Relaxed structures from a DFT study of these cases:
- an O vacancy with added F near the interface of amorphous SiO2 on amorphous InGaZnO4
- an O vacancy near the interface of amorphous SiO2 on amorphous InGaZnO4

They can include metastable forms and reference structures, such as a clean host or a free molecule. Learned potentials proposed many of the starting structures, and made any amorphous part.

A periodic cell (FGa20In20O149Si35Zn20, charge +1), relaxed in r2SCAN:
245
Lattice="11 0 0 0 11 0 0 0 26.3236" pbc="T T T"
Si 9.322 10.088 0.12
O 4.75 10.288 0.09
O 7.629 9.972 0.197
O 6.728 1.897 0.41
O 9.77 0.556 0.473
O 1.558 7.474 0.521
Zn 8.845 2.157 0.611
O 4.651 3.75 0.582
Zn 0.455 5.787 0.593
Ga 6.286 0.162 0.739
O 2.167 2.508 0.744
O 2.094 10.422 0.823
In 5.412 5.8 0.924
O 9.548 6.026 1.002
O 6.642 7.478 1.165
O 10.011 9.039 1.182
In 8.634 7.578 1.901
Ga 0.93 8.73 1.893
Zn 3.017 3.882 1.981
In 1.898 1.006 2.204
O 9.069 3.231 2.199
O 1.08 4.739 2.208
O 6.063 10.805 2.507
O 4.321 5.414 2.688
Zn 4.627 9.392 2.682
O 2.728 8.462 2.831
Ga 10.712 3.615 2.873
O 10.985 7.482 3.09
O 6.029 2.853 3.188
O 0.741 10.251 3.157
O 3.515 10.944 3.334
O 0.483 2.029 3.368
Zn 7.879 2.473 3.473
O 3.169 2.555 3.467
Zn 3.689 7.004 3.743
O 8.18 8.556 3.684
Ga 5.573 4.523 3.791
O 7.034 5.641 3.919
Zn 0.827 5.917 3.904
Zn 7.417 10.297 3.862
In 5.036 1.225 4.018
Ga 2.263 9.837 4.148
O 5.153 8.244 4.249
O 8.57 0.829 4.252
O 10.387 4.53 4.514
In 10.654 0.608 4.674
In 9.988 8.182 4.789
Zn 6.856 7.423 4.858
O 2.443 6.147 4.954
Ga 2.558 2.218 5.181
O 6.185 10.922 5.292
O 1.758 0.571 5.43
In 8.426 4.935 5.36
O 4.796 4.594 5.463
O 7.302 3.16 5.624
O 2.677 9.024 5.708
O 10.554 9.846 5.79
O 8.63 6.949 5.858
Zn 5.05 9.355 5.949
O 4.258 1.898 5.954
O 0.238 7.005 6.105
O 10.107 1.855 6.33
O 1.872 3.569 6.297
Zn 10.87 3.647 6.33
Ga 3.176 4.973 6.279
In 7.915 1.214 6.371
Ga 1.95 7.526 6.507
Ga 5.652 3.5 6.743
O 6.218 7.961 6.9
O 9.444 4.761 7.297
In 2.017 10.485 7.265
O 3.204 6.442 7.417
Ga 10.02 6.614 7.479
O 8.131 10.49 7.543
O 4.256 10.149 7.579
Ga 4.524 0.968 7.692
O 6.146 1.844 7.651
O 6.524 4.9 7.75
Zn 10.01 9.825 7.656
O 3.997 3.933 7.912
Ga 7.513 8.777 7.93
Zn 5.324 6.605 8.049
O 1.61 8.594 8.167
O 2.763 1.265 8.297
Zn 10.377 1.65 8.335
O 9.227 8.09 8.296
O 8.502 2.216 8.489
Ga 2.412 3.064 8.469
O 0.33 10.973 8.464
Ga 7.959 4.025 8.613
O 0.424 6.12 8.728
O 0.57 3.225 8.781
Ga 6.865 1.453 9.431
In 2.295 6.978 9.413
O 4.389 7.607 9.5
O 5.07 0.686 9.704
Ga 10.798 4.676 9.652
O 6.856 9.017 9.654
In 4.784 9.591 9.749
Zn 4.915 4.184 9.848
O 8.956 4.948 9.902
O 6.666 3.262 10.029
Zn 0.893 9.64 9.969
O 3.178 3.08 10.265
O 3.436 5.604 10.618
O 6.222 5.931 10.617
O 2.827 10.089 10.701
In 3.07 1.115 10.811
O 10.262 10.329 10.818
O 7.647 0.679 10.927
In 8.331 9.616 10.968
Ga 7.952 5.943 11.102
O 1.362 8.023 11.095
O 0.545 4.978 11.315
Ga 4.756 6.731 11.354
O 9.7 2.568 11.457
Zn 2.396 4.261 11.574
O 8.961 7.329 11.684
Ga 10.478 0.912 11.757
O 1.209 1.552 11.879
In 7.683 2.611 11.91
O 4.743 8.501 12.043
In 0.149 6.9 12.352
O 5.707 2.638 12.605
Zn 10.695 3.803 12.631
F 7.765 4.712 12.553
In 2.676 8.998 12.702
O 3.579 1.018 12.886
O 7.578 9.439 12.918
O 4.492 5.738 13.148
O 9.878 0.06 13.372
Si 5.008 1.442 13.54
O 2.378 4.23 13.491
O 2.128 6.964 13.454
Ga 5.738 9.149 13.539
O 5.91 0.103 13.611
O 10.248 5.488 13.632
Zn 8.531 7.875 13.606
O 10.442 8.42 13.676
Zn 7.88 0.182 13.821
O 1.344 10.291 13.778
In 1.79 1.642 13.947
Si 3.01 5.683 13.922
O 8.184 2.096 14.046
O 10.851 2.61 14.125
Si 10.797 9.925 14.131
In 5.43 4.095 14.217
O 6.567 7.665 14.389
O 4.042 9.231 14.494
O 4.755 2.272 14.885
Si 9.467 2.538 14.976
Si 9.777 5.452 15.177
O 8.648 6.645 15.357
O 9.13 4.024 15.529
O 6.483 5.16 15.482
O 3.424 5.64 15.506
Si 6.988 6.651 15.587
O 10.332 10.046 15.69
O 1.998 1.907 15.912
O 0.033 5.719 16.138
Si 4.039 9.659 16.079
O 9.702 1.554 16.232
O 5.368 10.558 16.265
O 7.869 10.777 16.432
O 2.726 10.464 16.533
Si 9.475 0.016 16.66
O 4.398 3.758 17.017
O 6.63 7.272 17.029
Si 2.417 0.964 17.123
Si 3.543 5.115 17.05
O 4.232 8.399 17.053
Si 6.485 0.18 17.231
O 6.271 1.78 17.359
O 2.05 4.914 17.64
Si 0.541 5.508 17.648
Si 4.924 2.523 17.913
Si 5.256 7.458 17.873
O 3.732 1.438 17.965
O 4.408 6.093 18.012
O 1.231 0.899 18.218
O 9.88 10.751 18.188
O 0.549 6.99 18.298
O 10.547 4.541 18.485
O 6.459 10.54 18.716
Si 10.884 0.697 19.058
O 10.048 2.064 19.287
O 5.755 8.074 19.292
O 5.317 3.091 19.383
O 2.589 8.092 19.602
Si 1.141 7.374 19.739
Si 10.319 3.572 19.765
Si 5.865 9.597 19.886
O 4.333 9.95 20.295
O 3.114 4.011 20.433
O 0.242 0.026 20.472
O 0.155 8.394 20.512
O 1.326 6.021 20.589
O 0.648 3.506 20.671
Si 4.697 3.846 20.657
O 9.105 4.116 20.713
O 5.268 5.355 20.854
Si 3.325 8.821 20.857
Si 1.765 4.562 21.101
O 6.712 9.76 21.244
Si 0.601 9.723 21.341
O 4.059 7.659 21.735
O 2.179 9.588 21.7
O 4.97 2.998 22.005
Si 5.016 6.397 22.067
Si 8.823 3.959 22.299
O 6.482 6.945 22.43
O 7.541 3.023 22.552
O 1.916 4.685 22.698
O 10.833 9.809 22.739
Si 6.748 10.354 22.773
O 6.067 0.82 22.863
O 8.901 8.031 22.865
Si 6.104 2.418 22.994
O 10.165 3.415 23.017
O 8.541 5.399 23.056
O 8.33 10.596 23.084
Si 7.851 6.877 23.241
O 4.369 5.55 23.319
Si 9.432 9.473 23.421
O 6.088 9.359 23.842
Si 2.922 5.047 23.896
O 5.76 2.871 24.518
Si 10.577 3.427 24.59
O 2.365 6.34 24.718
O 0.745 2.34 24.838
O 2.975 3.692 24.803
O 7.572 6.924 24.85
O 9.691 9.438 25.007
O 2.838 9.079 25.085
O 2.999 0.916 25.15
O 10.913 4.918 25.187
O 9.14 3.16 25.337
Si 2.254 2.365 25.445
In 8.712 5.262 25.634
In 6.186 8.455 25.646
Si 2.756 7.564 25.707
Si 3.152 10.464 25.911
Si 5.947 3.208 26.089
O 4.311 7.271 26.186
O 6.879 4.547 26.307

A periodic cell (FGa20In20O149Si35Zn20, charge +3), relaxed in r2SCAN:
245
Lattice="11 0 0 0 11 0 0 0 26.3236" pbc="T T T"
Si 9.308 10.095 0.117
O 4.726 10.264 0.15
O 7.621 9.971 0.19
O 6.729 1.896 0.405
O 9.742 0.558 0.539
O 1.563 7.466 0.52
Zn 8.827 2.169 0.63
O 4.661 3.75 0.586
Zn 0.456 5.79 0.582
Ga 6.28 0.163 0.732
O 2.181 2.498 0.75
O 2.057 10.393 0.825
In 5.416 5.797 0.902
O 9.54 6.013 0.999
O 6.619 7.493 1.173
O 10.006 9.041 1.171
In 8.614 7.581 1.873
Ga 0.948 8.75 1.859
Zn 3.036 3.874 1.967
In 1.897 1.001 2.198
O 9.066 3.223 2.229
O 1.087 4.735 2.197
O 6.077 10.82 2.512
Zn 4.636 9.398 2.625
O 4.33 5.42 2.682
O 2.766 8.466 2.821
Ga 10.726 3.619 2.874
O 0.019 7.496 3.073
O 6.039 2.865 3.197
O 0.753 10.245 3.167
O 3.523 10.948 3.32
O 0.48 2.024 3.361
Zn 7.879 2.481 3.517
O 3.176 2.562 3.476
Zn 3.713 7.006 3.728
O 8.194 8.573 3.671
Ga 5.579 4.538 3.785
O 7.042 5.656 3.926
Zn 0.857 5.924 3.862
Zn 7.421 10.305 3.858
In 5.035 1.233 4.001
Ga 2.286 9.827 4.133
O 5.184 8.253 4.245
O 8.573 0.83 4.283
O 10.406 4.538 4.513
In 10.676 0.608 4.676
In 10.013 8.192 4.759
Zn 6.88 7.44 4.858
O 2.451 6.167 4.95
Ga 2.582 2.228 5.193
O 6.188 10.92 5.287
O 1.775 0.585 5.442
In 8.445 4.947 5.352
O 4.81 4.607 5.464
O 7.326 3.165 5.623
O 2.71 9.033 5.706
O 8.627 6.974 5.827
O 10.577 9.847 5.785
Zn 5.043 9.353 5.94
O 4.286 1.906 5.963
O 0.235 7.026 6.107
O 10.129 1.861 6.343
O 1.893 3.578 6.315
Zn 10.89 3.667 6.318
Ga 3.192 4.99 6.277
In 7.929 1.229 6.394
Ga 1.959 7.53 6.482
Ga 5.662 3.509 6.741
O 6.239 7.969 6.89
O 9.462 4.782 7.282
In 2.049 10.496 7.26
O 3.208 6.463 7.41
Ga 10.048 6.622 7.497
O 8.153 10.502 7.546
Zn 10.026 9.823 7.637
O 4.292 10.156 7.572
Ga 4.556 0.975 7.698
O 6.171 1.86 7.667
O 6.54 4.904 7.755
O 4.018 3.953 7.916
Ga 7.528 8.793 7.933
Zn 5.352 6.604 8.057
O 1.609 8.621 8.167
O 2.788 1.272 8.31
Zn 10.393 1.669 8.335
O 9.242 8.099 8.289
O 8.526 2.232 8.506
Ga 2.429 3.083 8.456
O 0.336 10.986 8.466
Ga 7.971 4.038 8.622
O 0.452 6.125 8.731
O 0.585 3.228 8.79
In 2.32 6.993 9.4
Ga 6.886 1.468 9.456
O 4.411 7.604 9.489
Ga 10.811 4.685 9.649
O 5.098 0.679 9.712
O 6.879 9.03 9.658
In 4.805 9.583 9.776
Zn 4.931 4.2 9.857
O 8.972 4.987 9.877
Zn 0.889 9.632 9.94
O 6.68 3.267 10.06
O 3.19 3.098 10.262
O 3.426 5.626 10.629
O 6.219 5.927 10.629
O 2.814 10.088 10.665
In 3.058 1.12 10.764
O 10.277 10.342 10.794
O 7.68 0.7 10.956
In 8.35 9.601 10.989
Ga 7.958 5.959 11.091
O 1.344 8.041 11.073
O 0.53 4.975 11.327
Ga 4.761 6.72 11.396
O 9.685 2.583 11.485
Zn 2.396 4.269 11.571
O 8.955 7.361 11.677
Ga 10.471 0.925 11.751
O 1.204 1.562 11.855
In 7.649 2.643 11.976
O 4.745 8.522 12.024
In 0.141 6.92 12.348
F 7.872 4.728 12.523
Zn 10.683 3.82 12.648
O 5.681 2.665 12.697
In 2.68 9.035 12.687
O 3.575 0.95 12.827
O 7.582 9.449 12.937
O 4.477 5.775 13.159
O 9.861 0.053 13.344
O 2.108 7.015 13.444
Si 4.97 1.412 13.528
O 2.379 4.271 13.487
Ga 5.73 9.15 13.542
O 5.915 0.105 13.611
O 10.282 5.496 13.642
Zn 8.52 7.875 13.623
O 10.43 8.427 13.67
O 1.327 10.309 13.767
Zn 7.877 0.181 13.866
In 1.792 1.588 13.918
Si 2.99 5.737 13.909
O 8.188 2.089 14.069
O 10.848 2.6 14.108
Si 10.782 9.931 14.127
O 6.556 7.647 14.349
In 5.217 4.059 14.38
O 4.034 9.246 14.482
O 4.579 2.175 14.888
Si 9.472 2.544 14.991
Si 9.785 5.466 15.185
O 8.634 6.645 15.334
O 6.521 5.115 15.387
O 9.153 4.032 15.53
O 3.426 5.653 15.493
Si 6.966 6.618 15.546
O 10.318 10.059 15.68
O 1.971 1.939 15.884
Si 4.031 9.672 16.074
O 9.725 1.562 16.238
O 0.024 5.754 16.153
O 5.372 10.549 16.263
O 7.864 10.807 16.409
O 2.725 10.507 16.502
Si 9.471 0.025 16.666
O 4.42 3.793 16.948
O 6.577 7.234 16.977
O 4.197 8.404 17.039
Si 2.4 0.992 17.112
Si 3.519 5.135 17.052
Si 6.479 0.196 17.225
O 6.247 1.798 17.319
O 2.033 4.892 17.621
Si 0.531 5.517 17.663
O 3.701 1.503 17.94
Si 4.92 2.56 17.889
Si 5.231 7.466 17.858
O 4.372 6.106 18.019
O 1.194 0.932 18.174
O 9.866 10.757 18.192
O 0.571 6.993 18.315
O 10.534 4.549 18.49
O 6.462 10.575 18.714
Si 10.867 0.714 19.056
O 10.027 2.075 19.291
O 5.306 3.145 19.345
O 5.765 8.097 19.252
O 2.601 8.085 19.625
Si 10.309 3.583 19.774
Si 1.147 7.379 19.762
Si 5.867 9.611 19.873
O 4.334 9.96 20.279
O 3.109 4.033 20.419
O 0.276 0.045 20.452
O 0.163 8.413 20.517
Si 4.692 3.877 20.642
O 1.311 6.027 20.619
O 0.644 3.506 20.669
O 9.105 4.135 20.73
O 5.263 5.383 20.848
Si 3.335 8.835 20.868
Si 1.759 4.562 21.105
O 6.708 9.754 21.237
Si 0.614 9.744 21.338
O 2.188 9.605 21.708
O 4.083 7.688 21.754
O 4.976 3.016 21.978
Si 5.023 6.412 22.074
Si 8.824 3.966 22.313
O 6.495 6.942 22.445
O 7.538 3.04 22.569
O 1.92 4.655 22.705
O 10.828 9.852 22.723
O 6.055 0.83 22.833
Si 6.734 10.363 22.761
O 8.916 8.044 22.879
Si 6.095 2.426 22.977
O 10.16 3.402 23.03
O 8.557 5.404 23.099
O 8.313 10.606 23.084
O 4.37 5.555 23.319
Si 7.865 6.891 23.251
Si 9.435 9.5 23.409
O 6.064 9.385 23.843
Si 2.93 5.032 23.892
O 5.743 2.861 24.509
Si 10.591 3.408 24.592
O 2.356 6.315 24.723
O 0.757 2.325 24.849
O 2.989 3.68 24.81
O 7.584 6.949 24.864
O 9.708 9.495 24.999
O 2.836 9.066 25.085
O 3.005 0.897 25.173
O 10.91 4.909 25.187
Si 2.269 2.353 25.448
O 9.165 3.147 25.37
In 8.714 5.263 25.603
In 6.173 8.453 25.628
Si 2.756 7.546 25.695
Si 3.137 10.442 25.922
Si 5.947 3.205 26.071
O 4.313 7.26 26.17
O 6.886 4.542 26.288

A periodic cell (FGa20In20O149Si35Zn20, charge +1), relaxed in r2SCAN:
245
Lattice="11 0 0 0 11 0 0 0 26.3236" pbc="T T T"
O 4.78 10.277 0.04
Si 9.34 10.076 0.118
O 7.648 9.966 0.195
O 6.747 1.879 0.416
O 9.802 0.54 0.472
O 1.567 7.464 0.513
Zn 8.861 2.132 0.585
O 4.669 3.734 0.577
Zn 0.469 5.774 0.583
Ga 6.29 0.144 0.735
O 2.177 2.498 0.734
O 2.132 10.423 0.814
In 5.419 5.787 0.925
O 9.564 6.005 0.998
O 6.658 7.458 1.143
O 10.02 9.018 1.173
In 8.642 7.558 1.888
Ga 0.921 8.705 1.897
Zn 3 3.873 1.977
In 1.883 0.993 2.192
O 9.05 3.223 2.165
O 1.063 4.72 2.197
O 6.027 10.778 2.496
O 4.291 5.402 2.667
Zn 4.591 9.375 2.707
O 2.703 8.45 2.837
Ga 10.69 3.6 2.854
O 10.956 7.463 3.081
O 0.719 10.239 3.132
O 5.991 2.829 3.176
O 0.452 2.011 3.349
Zn 7.844 2.453 3.411
O 3.486 10.927 3.35
O 3.131 2.538 3.452
Zn 3.656 6.983 3.746
O 8.148 8.537 3.659
Ga 5.532 4.5 3.777
O 6.991 5.623 3.884
Zn 0.791 5.894 3.893
Zn 7.382 10.271 3.851
In 5.008 1.202 4.02
O 8.531 0.819 4.209
Ga 2.22 9.833 4.159
O 5.12 8.222 4.271
O 10.352 4.506 4.497
In 10.61 0.598 4.654
In 9.941 8.162 4.772
O 2.402 6.123 4.93
Zn 6.816 7.401 4.859
Ga 2.512 2.199 5.163
In 8.388 4.92 5.314
O 6.161 10.891 5.289
O 1.704 0.553 5.417
O 4.744 4.577 5.44
O 7.254 3.156 5.611
O 2.624 9 5.71
O 8.569 6.934 5.829
O 10.525 9.828 5.758
O 4.207 1.872 5.925
Zn 5.002 9.312 5.985
O 0.168 6.978 6.084
In 7.857 1.205 6.326
O 10.039 1.837 6.319
O 1.822 3.545 6.294
Zn 10.816 3.625 6.327
Ga 3.134 4.974 6.279
Ga 1.869 7.51 6.5
Ga 5.606 3.503 6.723
O 6.195 7.949 6.948
O 9.386 4.758 7.262
In 1.958 10.467 7.266
O 3.021 6.395 7.433
Ga 9.964 6.606 7.473
O 8.145 10.517 7.516
O 6.089 1.825 7.61
Zn 10.008 9.786 7.627
O 4.204 10.146 7.579
Ga 4.448 0.968 7.671
O 6.507 4.895 7.72
O 3.949 3.881 7.864
Ga 7.48 8.838 7.907
O 2.679 1.255 8.241
O 1.505 8.598 8.155
Zn 10.287 1.619 8.333
Zn 5.584 6.629 8.337
O 9.169 8.088 8.278
Ga 2.309 3.044 8.389
O 8.43 2.235 8.51
Ga 7.947 4.041 8.543
O 0.262 10.965 8.483
O 0.471 3.223 8.746
O 0.338 6.136 8.746
Ga 6.759 1.477 9.384
In 2.254 6.981 9.38
O 4.317 7.659 9.484
O 6.822 9.111 9.624
O 4.967 0.733 9.687
Ga 10.767 4.68 9.662
Zn 4.743 4.136 9.758
In 4.727 9.634 9.795
O 8.916 4.891 9.893
O 6.501 3.294 9.997
Zn 0.843 9.645 10.006
O 3.019 3.076 10.202
O 6.279 6.169 10.415
O 3.463 5.565 10.506
O 2.742 10.131 10.72
In 2.956 1.145 10.831
O 7.547 0.737 10.884
In 8.316 9.715 10.908
O 10.264 10.4 10.918
Ga 7.968 6.022 11.023
O 1.346 7.994 11.083
O 0.481 4.964 11.349
Ga 4.746 6.756 11.313
Zn 2.361 4.327 11.529
O 9.584 2.524 11.635
O 9.015 7.356 11.639
In 7.56 2.712 11.768
Ga 10.505 0.937 11.921
O 1.176 1.692 11.99
O 4.739 8.615 11.953
F 7.817 4.769 12.437
In 0.15 6.908 12.404
Zn 10.52 3.859 12.66
In 2.666 8.942 12.711
O 3.587 1.254 12.86
O 5.898 2.704 12.945
O 7.597 9.489 12.85
O 4.497 5.994 13.001
O 5.904 0.101 13.515
O 9.867 0.108 13.517
O 2.485 4.248 13.454
O 2.094 6.931 13.476
Zn 8.517 7.902 13.534
Ga 5.756 9.158 13.455
Si 5.02 1.455 13.568
O 10.183 5.505 13.694
O 10.383 8.42 13.726
O 1.336 10.203 13.72
Zn 7.874 0.219 13.778
Si 3.161 5.724 13.865
In 1.934 2.146 13.971
O 10.827 2.711 14.209
Si 10.823 9.912 14.178
O 6.646 7.675 14.293
O 8.122 2.098 14.451
O 4.108 9.241 14.477
O 4.784 1.998 15.058
In 6.382 3.274 15.111
Si 9.552 2.554 15.176
Si 9.768 5.481 15.254
O 6.393 5.205 15.383
O 3.479 5.694 15.468
O 8.634 6.637 15.46
Si 6.972 6.664 15.526
O 9.108 4.047 15.683
O 10.425 10.037 15.762
O 2.022 2.09 15.967
Si 4.093 9.719 16.041
O 0.071 5.704 16.156
O 5.489 10.52 16.282
O 9.876 1.559 16.393
O 2.814 10.614 16.415
O 7.973 10.827 16.533
Si 9.589 -0.001 16.745
O 6.55 7.347 16.92
O 4.551 3.804 17.003
Si 3.623 5.15 16.978
Si 2.467 1.057 17.092
O 4.157 8.485 17.071
Si 6.556 0.208 17.25
O 6.332 1.857 17.287
O 2.142 4.877 17.589
Si 0.637 5.484 17.645
Si 5.222 7.535 17.826
Si 4.966 2.558 17.948
O 3.782 1.488 17.978
O 4.425 6.142 17.983
O 1.305 0.905 18.204
O 0.656 6.967 18.296
O 9.984 10.703 18.271
O 10.648 4.515 18.492
O 6.449 10.69 18.772
Si 10.991 0.689 19.093
O 5.789 8.162 19.219
O 10.129 2.042 19.319
O 5.399 3.091 19.406
O 2.662 8.098 19.625
Si 1.216 7.375 19.742
Si 10.394 3.559 19.777
Si 5.89 9.651 19.889
O 4.367 9.974 20.346
O 3.172 4.006 20.411
O 0.394 0.04 20.503
O 0.224 8.402 20.501
O 1.394 6.022 20.597
O 0.713 3.501 20.694
Si 4.747 3.844 20.677
O 9.161 4.107 20.698
O 5.321 5.347 20.871
Si 3.385 8.816 20.893
Si 1.831 4.562 21.1
O 6.764 9.761 21.232
Si 0.674 9.711 21.363
O 4.13 7.65 21.748
O 2.237 9.541 21.763
O 4.998 2.985 22.017
Si 5.078 6.388 22.089
Si 8.864 3.953 22.285
O 6.544 6.94 22.424
O 7.571 3.027 22.529
O 1.992 4.678 22.693
O 10.875 9.807 22.739
Si 6.795 10.346 22.767
O 6.113 0.812 22.857
O 8.955 8.025 22.858
Si 6.146 2.409 22.997
O 10.199 3.398 23.003
O 8.591 5.393 23.041
O 8.376 10.593 23.075
Si 7.909 6.87 23.24
O 4.43 5.547 23.344
Si 9.474 9.468 23.418
O 6.137 9.342 23.826
Si 2.974 5.042 23.906
O 5.805 2.859 24.519
Si 10.603 3.415 24.578
O 2.395 6.333 24.712
O 0.775 2.332 24.821
O 3.011 3.685 24.806
O 7.619 6.915 24.845
O 9.718 9.433 25.004
O 3.025 0.912 25.133
O 2.849 9.072 25.074
O 10.932 4.906 25.176
O 9.162 3.142 25.317
Si 2.28 2.357 25.438
In 8.73 5.24 25.635
In 6.206 8.444 25.637
Si 2.771 7.56 25.706
Si 3.175 10.46 25.894
Si 5.97 3.195 26.094
O 4.324 7.269 26.188
O 6.899 4.535 26.311

A periodic cell (FGa20In20O149Si35Zn20, charge +1), relaxed in r2SCAN:
245
Lattice="11 0 0 0 11 0 0 0 26.3236" pbc="T T T"
Si 9.325 10.096 0.117
O 4.753 10.296 0.085
O 7.632 9.979 0.193
O 6.732 1.904 0.417
O 9.773 0.563 0.474
O 1.558 7.482 0.518
Zn 8.848 2.164 0.611
O 4.652 3.756 0.582
Zn 0.455 5.794 0.591
Ga 6.288 0.168 0.736
O 2.167 2.517 0.74
O 2.096 10.43 0.82
In 5.412 5.808 0.919
O 9.547 6.032 0.998
O 6.642 7.486 1.161
O 10.013 9.045 1.179
In 8.635 7.585 1.897
Ga 0.93 8.737 1.89
Zn 3.018 3.889 1.978
In 1.898 1.014 2.2
O 9.069 3.238 2.2
O 1.08 4.747 2.207
O 6.063 10.809 2.504
O 4.321 5.422 2.684
Zn 4.626 9.398 2.678
O 2.728 8.47 2.829
Ga 10.712 3.623 2.874
O 10.985 7.489 3.087
O 6.029 2.861 3.187
O 0.74 10.257 3.154
O 3.515 10.951 3.33
O 0.485 2.037 3.367
Zn 7.879 2.482 3.475
O 3.168 2.562 3.462
Zn 3.688 7.011 3.74
O 8.181 8.562 3.683
Ga 5.574 4.531 3.787
O 7.035 5.649 3.919
Zn 0.827 5.924 3.902
Zn 7.417 10.303 3.859
In 5.036 1.232 4.013
Ga 2.263 9.846 4.145
O 8.572 0.835 4.249
O 5.153 8.251 4.247
O 10.386 4.537 4.516
In 10.655 0.614 4.67
In 9.989 8.189 4.786
Zn 6.856 7.43 4.857
O 2.443 6.154 4.952
Ga 2.555 2.224 5.175
O 6.186 10.928 5.288
O 1.758 0.576 5.425
In 8.425 4.942 5.361
O 4.795 4.601 5.458
O 7.305 3.166 5.62
O 2.675 9.031 5.705
O 10.552 9.853 5.79
O 4.255 1.904 5.946
O 8.632 6.957 5.859
Zn 5.051 9.362 5.945
O 0.238 7.012 6.102
O 10.11 1.857 6.331
O 1.87 3.575 6.293
Zn 10.867 3.651 6.33
Ga 3.174 4.977 6.276
In 7.918 1.219 6.367
Ga 1.951 7.532 6.503
Ga 5.65 3.505 6.736
O 6.217 7.967 6.899
O 9.443 4.769 7.302
In 2.009 10.49 7.262
O 3.204 6.447 7.415
Ga 10.017 6.625 7.474
O 8.125 10.497 7.546
O 6.141 1.845 7.638
O 4.255 10.152 7.575
Ga 4.516 0.972 7.683
O 6.524 4.906 7.742
Zn 10.005 9.832 7.655
O 3.997 3.937 7.907
Ga 7.509 8.783 7.934
Zn 5.317 6.609 8.04
O 1.609 8.599 8.163
O 2.756 1.269 8.284
Zn 10.376 1.655 8.341
O 9.224 8.098 8.297
O 8.501 2.221 8.478
Ga 2.412 3.065 8.463
O 0.324 10.975 8.47
Ga 7.956 4.029 8.609
O 0.418 6.13 8.727
O 0.571 3.233 8.781
Ga 6.858 1.452 9.41
In 2.29 6.988 9.41
O 4.389 7.611 9.498
Ga 10.792 4.686 9.644
O 5.062 0.693 9.695
O 6.857 9.019 9.66
In 4.782 9.598 9.742
Zn 4.915 4.183 9.843
O 8.948 4.938 9.916
O 6.666 3.262 10.014
Zn 0.898 9.652 9.979
O 3.184 3.08 10.258
O 3.423 5.609 10.614
O 6.212 5.922 10.617
O 2.831 10.098 10.703
In 3.077 1.121 10.831
O 10.281 10.345 10.849
O 7.637 0.673 10.897
In 8.341 9.633 10.966
Ga 7.941 5.945 11.104
O 1.362 8.024 11.096
O 0.529 4.986 11.316
Ga 4.747 6.735 11.343
O 9.71 2.551 11.454
Zn 2.369 4.264 11.544
O 8.953 7.329 11.682
Ga 10.524 0.916 11.809
O 1.233 1.61 11.904
In 7.698 2.587 11.88
O 4.739 8.495 12.047
In 0.144 6.91 12.358
O 5.732 2.631 12.576
Zn 10.638 3.827 12.617
F 7.724 4.704 12.566
In 2.674 8.985 12.71
O 3.587 1.059 12.903
O 7.578 9.459 12.914
O 4.494 5.698 13.134
O 9.887 0.069 13.401
O 2.133 6.906 13.434
Si 5.026 1.463 13.543
O 2.382 4.174 13.48
Ga 5.742 9.158 13.535
O 5.913 0.117 13.624
O 10.219 5.501 13.633
Zn 8.527 7.889 13.602
O 10.427 8.419 13.685
O 1.354 10.253 13.749
Zn 7.888 0.184 13.854
Si 3.022 5.637 13.92
In 1.871 1.892 13.952
O 8.187 2.111 14.04
O 10.847 2.654 14.125
Si 10.82 9.923 14.136
In 5.557 4.116 14.155
O 6.581 7.663 14.371
O 4.055 9.222 14.495
O 4.787 2.334 14.865
Si 9.466 2.554 14.978
Si 9.769 5.462 15.186
O 8.65 6.659 15.385
O 9.113 4.035 15.537
O 6.467 5.189 15.519
O 3.412 5.611 15.501
Si 6.991 6.677 15.598
O 10.358 10.046 15.7
O 2.013 1.967 15.937
O 0.04 5.712 16.132
Si 4.038 9.675 16.073
O 9.71 1.561 16.223
O 5.377 10.56 16.261
O 7.88 10.783 16.413
O 2.729 10.499 16.499
Si 9.49 0.02 16.653
O 4.403 3.752 17.046
Si 3.549 5.106 17.049
O 6.617 7.326 17.02
Si 2.425 0.986 17.12
O 4.207 8.427 17.068
Si 6.496 0.179 17.225
O 6.279 1.777 17.364
O 2.055 4.915 17.645
Si 0.549 5.513 17.645
Si 4.935 2.517 17.93
Si 5.241 7.479 17.871
O 3.743 1.429 17.975
O 4.41 6.104 17.993
O 1.234 0.903 18.209
O 9.877 10.764 18.186
O 0.561 6.999 18.288
O 10.547 4.556 18.486
O 6.476 10.531 18.707
Si 10.888 0.707 19.053
O 10.055 2.075 19.282
O 5.744 8.077 19.296
O 5.332 3.077 19.402
O 2.599 8.105 19.596
Si 1.152 7.384 19.729
Si 10.321 3.583 19.764
Si 5.872 9.601 19.884
O 4.343 9.964 20.297
O 3.117 4.006 20.427
O 0.244 0.035 20.467
O 0.164 8.402 20.503
O 1.343 6.03 20.578
O 0.648 3.52 20.672
Si 4.699 3.846 20.662
O 9.104 4.122 20.712
O 5.263 5.359 20.853
Si 3.333 8.833 20.853
Si 1.772 4.571 21.093
O 6.723 9.762 21.239
Si 0.606 9.73 21.334
O 4.062 7.669 21.734
O 2.184 9.599 21.694
O 4.965 3.01 22.019
Si 5.019 6.405 22.064
Si 8.824 3.966 22.299
O 6.487 6.95 22.421
O 7.539 3.034 22.554
O 1.925 4.697 22.691
O 10.838 9.813 22.732
O 6.072 0.826 22.85
Si 6.754 10.359 22.767
O 8.904 8.039 22.864
Si 6.104 2.423 22.996
O 10.164 3.421 23.016
O 8.544 5.408 23.055
O 8.335 10.604 23.082
Si 7.853 6.885 23.238
O 4.374 5.563 23.321
Si 9.438 9.48 23.417
O 6.092 9.367 23.837
Si 2.926 5.057 23.892
O 5.762 2.863 24.524
Si 10.578 3.434 24.588
O 2.366 6.348 24.715
O 0.748 2.347 24.834
O 2.978 3.701 24.799
O 7.571 6.931 24.846
O 9.697 9.449 25.004
O 3.001 0.925 25.148
O 2.839 9.088 25.082
O 10.914 4.925 25.184
O 9.142 3.166 25.337
Si 2.256 2.373 25.442
In 8.713 5.269 25.629
In 6.187 8.463 25.642
Si 2.756 7.572 25.704
Si 3.154 10.473 25.908
Si 5.949 3.213 26.091
O 4.311 7.28 26.183
O 6.879 4.554 26.302
